Relaxed structures: TaN on CdS(000-1)

The contact is strained to fit the semiconductor's face, in one or more orientations, and the learned potential PET-MAD chose the terminations. DFT then relaxed each cell, with the semiconductor's middle held.

A periodic cell with two interfaces (Cd28N34S35Ta34), relaxed in r2SCAN:
131
Lattice="8.3407 0 0 4.1703 7.2232 0 2.4035 -1.2265 39.1409" pbc="T T T"
Cd 2.085 1.204 1.277
Cd 6.255 1.204 1.277
Cd 4.17 4.816 1.277
Cd 8.341 4.816 1.277
S 4.17 0 2.111
S 8.341 0 2.111
S 6.255 3.612 2.111
S 10.426 3.612 2.111
Cd 4.17 0 4.666
Cd 8.341 0 4.666
Cd 6.255 3.612 4.666
Cd 10.426 3.612 4.666
S 2.085 1.204 5.5
S 6.255 1.204 5.5
S 4.17 4.816 5.5
S 8.341 4.816 5.5
Cd 2.088 1.312 8.033
Cd 6.298 1.338 8.046
Cd 4.156 4.731 8.077
Cd 8.228 4.682 8.063
S 4.19 -0.019 8.515
S 8.368 0.001 8.686
S 10.364 3.638 9.043
S 6.186 3.61 9.169
Cd 4.383 -0.05 10.937
Cd 8.556 0.07 11.161
Cd 10.289 3.655 11.665
Cd 6.166 3.515 12.012
S 2.353 1.093 12.129
S 6.369 0.911 12.172
S 3.98 5.075 12.356
S 8.194 5.074 12.364
Ta 3.483 -0.119 14.134
Ta 11.342 6.327 14.37
S 5.975 2.77 14.796
N 8.314 0.459 15.044
N 9.475 6.741 15.031
N 3.002 1.575 15.137
N 6.597 5.873 15.175
N 9.022 3.721 15.442
N 11.9 4.802 15.368
Ta 10.808 3.234 16.14
Ta 7.938 2.165 16.198
Ta 1.576 0.379 16.289
Ta 4.812 1.206 16.378
Ta 5.468 4.65 16.365
Ta 8.45 5.427 16.439
N 3.462 -0.089 17.517
N 4.193 3.125 17.497
N 6.633 1.143 17.616
N 7.195 3.989 17.569
N 9.686 2.114 17.685
N 10.164 5.106 17.721
N 13.203 6.165 17.694
Ta 5.392 -0.251 18.672
Ta 8.443 0.658 18.735
Ta 3.216 1.6 18.802
Ta 5.837 2.834 18.841
Ta 8.875 3.848 18.909
Ta 11.926 4.788 18.91
Ta 6.749 5.758 18.864
N 7.134 -0.617 20.008
N 7.705 2.259 20.006
N 10.709 3.253 19.967
N 1.919 0.348 20.118
N 4.971 1.362 20.177
N 5.565 4.573 20.17
N 8.561 5.659 20.172
Ta 4.241 3.185 21.186
Ta 13.1 6.2 21.239
Ta 9.478 2.122 21.317
Ta 7.443 4.046 21.265
Ta 10.387 5.03 21.273
Ta 3.79 0.121 21.482
Ta 6.696 0.967 21.489
N 3.044 1.909 22.536
N 6.682 5.883 22.521
N 5.501 -0.551 22.586
N 8.665 0.601 22.593
N 6.002 2.86 22.557
N 9.134 3.824 22.676
N 12.116 4.814 22.659
Ta 7.836 2.285 23.662
Ta 7.272 -0.577 23.79
Ta 4.874 1.328 23.766
Ta 2.152 0.418 23.891
Ta 5.55 4.621 23.921
Ta 8.433 5.496 23.943
Ta 10.899 3.474 24.03
N 4.37 3.117 24.923
N 9.622 2.065 25.024
N 7.265 3.993 25.017
N 13.269 6.279 25.004
N 6.686 1.074 25.124
N 10.378 5.196 25.062
N 3.707 0.122 25.157
Ta 8.996 3.875 26.106
Ta 5.421 -0.404 26.192
Ta 8.66 0.624 26.345
Ta 5.874 2.93 26.346
Ta 6.652 5.825 26.28
S 7.272 -0.768 27.754
S 4.744 1.461 27.775
S 7.937 2.442 27.808
S 10.365 0.436 27.871
S 5.319 4.554 27.862
S 8.542 5.431 27.889
Cd 4.544 2.296 30.23
Cd 6.493 6.029 30.164
Cd 10.764 6.075 30.224
Cd 8.657 2.46 30.364
S 10.81 3.617 30.997
S 4.454 -0.099 31.11
S 8.656 0.044 31.128
S 6.534 3.632 31.106
Cd 4.489 -0.023 33.641
Cd 8.659 -0.023 33.641
Cd 6.574 3.589 33.641
Cd 10.744 3.589 33.641
S 4.489 2.385 34.475
S 8.659 2.385 34.475
S 6.574 5.997 34.475
S 10.744 5.997 34.475
Cd 4.489 2.385 37.029
Cd 8.659 2.385 37.029
Cd 6.574 5.997 37.029
Cd 10.744 5.997 37.029
S 4.489 -0.023 37.864
S 8.659 -0.023 37.864
S 6.574 3.589 37.864
S 10.744 3.589 37.864

A periodic cell with two interfaces (Cd49N65S57Ta59), relaxed in r2SCAN:
230
Lattice="8.3407 7.2232 0 -10.4259 3.6116 0 -1.298 0.3063 39.4815" pbc="T T T"
Cd -2.085 1.204 1.277
Cd -8.341 4.815 1.277
Cd -4.17 4.816 1.277
Cd 0 4.816 1.277
Cd 4.17 4.816 1.277
Cd -2.085 8.427 1.277
Cd 2.085 8.427 1.277
S -10.426 3.612 2.111
S -6.255 3.612 2.111
S -2.085 3.612 2.111
S 2.085 3.612 2.111
S -4.17 7.223 2.111
S 0 7.223 2.111
S 4.17 7.223 2.111
Cd -10.426 3.612 4.666
Cd -6.255 3.612 4.666
Cd -2.085 3.612 4.666
Cd 2.085 3.612 4.666
Cd -4.17 7.223 4.666
Cd 0 7.223 4.666
Cd 4.17 7.223 4.666
S -2.085 1.204 5.5
S -8.341 4.815 5.5
S -4.17 4.816 5.5
S 0 4.816 5.5
S 4.17 4.816 5.5
S -2.085 8.427 5.5
S 2.085 8.427 5.5
Cd -8.342 4.689 8.007
Cd 4.335 4.852 8.02
Cd -2.14 1.242 8.066
Cd -4.182 4.85 8.07
Cd -0.08 4.833 8.06
Cd -2.142 8.437 8.077
Cd 2.105 8.354 8.052
S 2.136 3.594 8.512
S -6.251 3.555 8.88
S -10.461 3.653 8.873
S -0.039 7.231 8.887
S 4.177 7.186 8.942
S -2.123 3.636 8.951
S -4.138 7.201 9.108
Cd 2.902 3.256 10.777
Cd -0.148 0.659 11.363
Cd -6.496 3.098 11.393
Cd -0.035 7.169 11.427
Cd -2.387 3.64 11.531
Cd 4.129 7.113 11.559
Cd -3.897 7.254 11.777
S -8.19 4.833 12.185
S -2.297 1.334 12.341
S -4.743 4.751 12.343
S -2.101 9.085 12.329
S 0.835 4.009 12.434
S 4.211 4.587 12.424
S 1.993 8.115 12.409
S -1.666 5.768 12.665
Ta 2.525 3.096 13.94
Ta -0.063 4.798 14.491
Ta -5.131 5.07 14.66
Ta -2.224 9.493 14.667
N -0.977 0.287 15.337
N 1.858 4.657 15.257
N -8.654 5.341 15.271
N -6.105 6.678 15.274
N -0.848 3.348 15.416
N -6.121 3.612 15.398
N -3.371 4.977 15.408
N -3.247 8.06 15.395
N -0.455 9.45 15.396
N -3.548 1.934 15.511
N 4.558 6.087 15.47
N -0.67 6.407 15.459
N 2.048 7.785 15.543
Ta -5.303 2.077 16.334
Ta 2.771 6.103 16.331
Ta 5.622 7.479 16.27
Ta 0.202 7.829 16.398
Ta 0.031 1.747 16.515
Ta -2.582 3.496 16.46
Ta -7.936 3.83 16.499
Ta -2.496 6.555 16.59
Ta -4.946 8.067 16.551
Ta 2.699 3.137 16.655
N -9.661 3.727 17.607
N -4.252 6.412 17.668
N 3.831 7.653 17.706
N -1.818 1.833 17.779
N 0.937 3.227 17.778
N -4.298 3.421 17.789
N -1.721 4.908 17.828
N 6.252 6.089 17.814
N 1.13 6.393 17.793
N -1.41 7.925 17.836
N 1.259 9.397 17.8
N 3.61 4.733 17.851
N -6.97 5.141 17.901
Ta -0.843 0.296 18.931
Ta -5.887 6.668 18.912
Ta -3.297 8.065 18.923
Ta -0.756 3.389 19.015
Ta 1.695 4.762 19.008
Ta -0.609 6.235 19.04
Ta -0.609 9.553 19.014
Ta -5.958 3.583 19.092
Ta -3.546 5.041 19.052
Ta -8.804 5.172 19.119
Ta 2.192 7.844 19.116
Ta -3.728 1.853 19.151
Ta 4.518 6.171 19.195
N 2.707 3.142 20.225
N -2.582 3.405 20.181
N -2.418 6.542 20.247
N 5.704 7.566 20.237
N 0.242 7.91 20.159
N -7.8 3.676 20.31
N -4.997 8.116 20.339
N -5.355 5.147 20.423
N 2.643 6.159 20.448
N -2.442 9.529 20.403
N -0.162 1.772 20.483
N 0.059 4.723 20.53
N -5.45 2.134 20.591
Ta -2.052 1.839 21.622
Ta -4.285 3.61 21.642
Ta -9.638 3.726 21.571
Ta 3.578 4.601 21.609
Ta -1.893 4.902 21.619
Ta -4.175 6.449 21.577
Ta 3.776 7.667 21.568
Ta 1.061 3.21 21.717
Ta -7.149 5.223 21.71
Ta 0.835 6.396 21.666
Ta -1.425 7.962 21.666
Ta 0.985 9.283 21.661
Ta -4.307 9.678 21.727
N -0.919 3.317 22.8
N -6.194 3.633 22.917
N -5.964 6.57 22.912
N 7.274 7.461 22.934
N -3.347 8.094 22.896
N -3.678 1.958 23.04
N 1.791 4.881 22.955
N -8.936 5.146 23.025
N 4.268 6.176 22.97
N -0.838 6.293 23
N 1.951 7.764 22.982
N -3.525 5.084 23.114
N -0.631 9.516 23.065
Ta 2.584 3.122 24.061
Ta -5.204 8.247 24.135
Ta -0.254 1.884 24.322
Ta -5.426 2.106 24.341
Ta -2.536 3.548 24.336
Ta 0.027 4.725 24.269
Ta -2.505 6.619 24.323
Ta 5.525 7.433 24.287
Ta -7.868 3.807 24.361
Ta 0.067 7.87 24.354
Ta -2.287 9.415 24.369
Ta -5.169 4.887 24.481
Ta 2.849 6.407 24.502
N 1.159 9.352 25.227
N -1.914 1.822 25.417
N -9.758 3.846 25.427
N 3.496 4.661 25.421
N 0.829 3.103 25.492
N -7.053 5.224 25.47
N 0.983 6.344 25.489
N -4.359 6.615 25.474
N -4.102 9.598 25.455
N -4.357 3.488 25.63
N -1.74 4.967 25.555
N 3.796 7.76 25.635
N -1.481 8.099 25.798
Ta 1.685 4.557 26.529
Ta -6.229 6.743 26.523
Ta -3.572 1.94 26.591
Ta -0.849 6.337 26.649
Ta -3.42 8.01 26.597
Ta -9.662 4.622 27.226
S -8.094 6.285 28.134
S -1.352 1.325 28.195
S -5.349 8.333 28.172
S 0.711 5.638 28.449
S -2.51 6.601 28.407
S -0.504 10.105 28.354
S -4.81 2.34 28.627
Cd 2.972 7.684 30.45
Cd -3.537 3.742 30.487
Cd -1.187 0.377 30.631
Cd -7.626 3.814 30.585
Cd -5.438 7.557 30.633
Cd 0.808 4.069 30.658
Cd -1.35 7.41 30.652
S -5.543 5.114 31.347
S -1.451 4.978 31.433
S -9.561 5.243 31.442
S 2.926 5.262 31.396
S 0.765 8.618 31.408
S -3.337 8.8 31.429
S -3.283 1.432 31.542
Cd -3.383 1.51 33.981
Cd -9.639 5.122 33.981
Cd -5.468 5.122 33.981
Cd -1.298 5.122 33.981
Cd 2.872 5.122 33.981
Cd -3.383 8.733 33.981
Cd 0.787 8.733 33.981
S -7.553 3.918 34.815
S -3.383 3.918 34.815
S 0.787 3.918 34.815
S -5.468 7.529 34.815
S -1.298 7.529 34.815
S 2.872 7.529 34.815
S 7.043 7.53 34.815
Cd -7.553 3.918 37.37
Cd -3.383 3.918 37.37
Cd 0.787 3.918 37.37
Cd -5.468 7.529 37.37
Cd -1.298 7.529 37.37
Cd 2.872 7.529 37.37
Cd 7.043 7.53 37.37
S -3.383 1.51 38.204
S -9.639 5.122 38.204
S -5.468 5.122 38.204
S -1.298 5.122 38.204
S 2.872 5.122 38.204
S -3.383 8.733 38.204
S 0.787 8.733 38.204

A periodic cell with two interfaces (Cd49N65S57Ta60), relaxed in r2SCAN:
231
Lattice="8.3407 7.2232 0 -10.4259 3.6116 0 0.2705 3.2753 39.6061" pbc="T T T"
Cd -2.085 1.204 1.277
Cd -8.341 4.816 1.277
Cd -4.17 4.816 1.277
Cd 0 4.816 1.277
Cd 4.17 4.816 1.277
Cd -2.085 8.427 1.277
Cd 2.085 8.427 1.277
S -6.255 3.612 2.111
S -2.085 3.612 2.111
S 2.085 3.612 2.111
S -4.17 7.223 2.111
S 0 7.223 2.111
S 4.17 7.223 2.111
S -2.085 10.835 2.111
Cd -6.255 3.612 4.666
Cd -2.085 3.612 4.666
Cd 2.085 3.612 4.666
Cd -4.17 7.223 4.666
Cd 0 7.223 4.666
Cd 4.17 7.223 4.666
Cd -2.085 10.835 4.666
S -2.085 1.204 5.5
S -8.341 4.815 5.5
S -4.17 4.816 5.5
S 0 4.816 5.5
S 4.17 4.816 5.5
S -2.085 8.427 5.5
S 2.085 8.427 5.5
Cd -8.362 4.815 8.029
Cd -0.012 4.808 8.028
Cd 4.211 4.841 8.04
Cd -4.245 4.851 8.043
Cd -2.108 8.365 8.041
Cd 2.066 8.43 8.044
Cd 6.248 8.428 8.028
S -2.122 3.622 8.811
S 2.091 3.621 8.824
S -2.1 10.811 8.827
S -6.315 3.604 8.941
S -4.187 7.223 8.932
S 0.006 7.189 8.927
S 4.17 7.261 8.925
Cd -2.329 3.734 11.297
Cd 2.281 3.725 11.317
Cd -2.11 10.591 11.321
Cd 4.13 7.023 11.439
Cd -0.206 7.315 11.445
Cd -6.121 3.682 11.468
Cd -4.196 7.228 11.554
S 2.046 8.402 12.244
S -0.025 4.577 12.365
S -4.205 4.843 12.409
S 4.174 4.807 12.433
S -8.589 4.938 12.402
S -2.136 8.41 12.431
S 6.431 8.555 12.391
Ta -0.042 2.421 13.301
Ta 2.078 8.393 14.694
N -0.031 2.416 15.187
N 3.538 7.368 15.388
N 0.498 7.672 15.428
N 2.247 10.169 15.356
N -3.067 2.628 15.465
N 1.796 4.881 15.494
N -1.245 5.154 15.476
N -4.369 5.41 15.501
N -7.349 5.694 15.51
N 6.578 7.095 15.511
N -2.546 7.895 15.503
N -0.807 10.401 15.508
N -5.597 8.21 15.552
Ta 0.357 5.883 16.329
Ta -2.715 6.132 16.282
Ta -4.473 3.581 16.395
Ta 3.349 5.648 16.424
Ta -5.808 6.442 16.38
Ta 5.181 8.132 16.444
Ta -3.928 8.965 16.356
Ta 0.731 11.153 16.393
Ta -2.162 11.574 16.491
Ta 1.522 3.037 16.584
Ta -1.439 3.378 16.646
Ta -0.933 8.695 16.678
N -2.958 4.466 17.682
N -2.473 9.737 17.744
N 0.245 4.307 17.798
N 4.902 6.342 17.784
N -1.127 6.843 17.828
N -4.129 7.127 17.811
N -7.16 7.442 17.787
N 3.772 9.169 17.8
N 0.708 9.43 17.752
N -5.916 4.673 17.864
N -8.911 4.78 17.887
N 1.945 6.498 17.898
N 6.695 8.7 17.88
Ta 0.056 2.39 18.986
Ta -2.934 2.758 19.057
Ta -1.326 5.001 19.061
Ta -7.483 5.742 19.114
Ta 3.416 7.483 19.051
Ta 0.579 7.702 19.098
Ta -2.569 7.978 19.102
Ta 2.205 9.939 19.064
Ta -0.851 10.219 19.133
Ta -3.905 10.477 19.119
Ta 1.845 4.7 19.205
Ta -4.22 5.312 19.172
Ta -5.534 8.235 19.154
N -2.27 11.477 20.24
N 0.299 5.843 20.308
N -2.595 6.168 20.346
N -5.744 6.315 20.291
N 5.13 8.122 20.254
N -4.504 3.442 20.402
N 3.405 5.7 20.354
N 0.808 11.166 20.364
N 1.499 2.89 20.549
N -1.357 3.282 20.495
N -0.999 8.444 20.479
N 2.124 8.284 20.586
N -3.932 8.706 20.6
Ta -7.189 7.395 21.484
Ta 0.579 9.367 21.543
Ta 5.092 6.339 21.634
Ta 0.241 4.13 21.741
Ta -2.94 4.372 21.651
Ta -5.795 4.614 21.724
Ta 1.901 6.379 21.742
Ta -4.155 6.813 21.737
Ta 6.717 8.58 21.724
Ta -2.332 9.721 21.701
Ta -1.104 6.718 21.825
Ta 3.818 8.925 21.846
Ta -0.764 11.966 21.8
N -7.353 5.547 22.933
N 0.556 7.666 22.862
N -2.582 7.848 22.881
N -5.582 8.016 22.903
N 2.273 10.005 22.927
N -0.1 2.298 22.979
N 1.991 4.633 23.004
N -1.31 4.82 23.005
N 3.57 7.047 22.97
N 5.349 9.799 23.071
N -0.611 10.23 23.103
N -4.253 5.129 23.234
N -3.805 10.478 23.173
Ta 0.407 5.745 24.016
Ta -2.489 6.064 24.292
Ta -8.866 6.547 24.278
Ta 5.083 7.955 24.292
Ta 2.188 8.204 24.261
Ta -0.968 8.446 24.318
Ta -3.972 8.533 24.349
Ta -2.009 11.349 24.32
Ta 3.498 5.227 24.427
Ta -5.766 6.234 24.358
Ta 1.035 10.971 24.43
Ta 3.848 10.576 24.495
Ta -1.475 3.114 24.585
N 0.192 4.088 25.355
N 1.927 6.351 25.45
N -2.832 4.258 25.542
N -0.848 6.713 25.5
N 0.644 9.186 25.508
N -2.314 9.47 25.462
N -5.354 9.712 25.526
N -0.54 12.022 25.52
N -4.037 6.928 25.559
N -7.24 7.304 25.581
N 6.816 8.561 25.573
N 3.822 8.873 25.744
N -5.836 4.477 25.848
Ta 3.538 7.11 26.647
Ta -3.771 10.426 26.585
Ta -4.187 5.297 26.735
Ta -7.462 5.7 26.702
Ta 0.461 5.611 26.851
Ta 2.226 9.716 26.862
Ta -0.597 8.362 27.067
S 1.276 3.638 28.104
S -1.645 6.172 28.108
S -5.687 6.612 28.248
S 1.588 7.582 28.2
S 0.381 10.737 28.167
S 4.055 10.599 28.328
S 5.141 7.298 28.427
S -2.524 9.301 28.373
Cd 0.416 3.299 30.521
Cd -1.831 6.756 30.623
Cd -3.803 10.359 30.647
Cd -5.964 6.83 30.735
Cd 0.253 10.517 30.711
Cd 4.453 10.488 30.814
Cd 2.354 6.986 30.914
S -1.712 4.369 31.537
S 0.18 8.098 31.544
S -1.828 11.755 31.503
S 2.431 4.537 31.554
S -3.854 7.991 31.574
S 4.512 8.063 31.604
S 2.336 11.665 31.615
Cd -1.815 4.479 34.106
Cd -8.07 8.091 34.106
Cd -3.9 8.091 34.106
Cd 0.271 8.091 34.106
Cd 4.441 8.091 34.106
Cd -1.815 11.702 34.106
Cd 2.356 11.702 34.106
S 0.271 3.275 34.94
S -5.985 6.887 34.94
S -1.815 6.887 34.94
S 2.356 6.887 34.94
S -3.9 10.499 34.94
S 0.271 10.499 34.94
S 4.441 10.499 34.94
Cd 0.271 3.275 37.495
Cd -5.985 6.887 37.495
Cd -1.815 6.887 37.495
Cd 2.356 6.887 37.495
Cd -3.9 10.499 37.495
Cd 0.271 10.499 37.495
Cd 4.441 10.499 37.495
S -1.815 4.479 38.329
S -8.07 8.091 38.329
S -3.9 8.091 38.329
S 0.271 8.091 38.329
S 4.441 8.091 38.329
S -1.815 11.702 38.329
S 2.356 11.702 38.329
